Relaxed crystal structures

DyLu2Co9 (R-3m), relaxed in r2SCAN:
{"group": "R-3m", "cell": {"a": 5.005, "c": 23.596}, "sites": [["Dy", "3a", 0, 0, 0], ["Lu", "6c", 0, 0, 0.1423], ["Co", "3b", 0, 0, 0.5], ["Co", "6c", 0, 0, 0.3298], ["Co", "18h", 0.1686, 0.8314, 0.251]]}

LuCo (Pm-3m), relaxed in r2SCAN:
{"group": "Pm-3m", "cell": {"a": 3.286}, "sites": [["Lu", "1a", 0, 0, 0], ["Co", "1b", 0.5, 0.5, 0.5]]}

LuZrCo2 (Fm-3m), relaxed in r2SCAN:
{"group": "Fm-3m", "cell": {"a": 6.482}, "sites": [["Lu", "4a", 0, 0, 0], ["Zr", "4b", 0.5, 0.5, 0.5], ["Co", "8c", 0.25, 0.25, 0.25]]}

LuHfCo4 (F-43m), relaxed in r2SCAN:
{"group": "F-43m", "cell": {"a": 6.96}, "sites": [["Lu", "4a", 0, 0, 0], ["Hf", "4c", 0.25, 0.25, 0.25], ["Co", "16e", 0.6246, 0.6246, 0.6246]]}
